Relaxed crystal structures

Zr2TaGe2 (P4/mbm), relaxed in PBEsol:
{"group": "P4/mbm", "cell": {"a": 6.928, "c": 3.733}, "sites": [["Zr", "4g", 0.1731, 0.6731, 0], ["Ta", "2b", 0, 0, 0.5], ["Ge", "4h", 0.3697, 0.8697, 0.5]]}
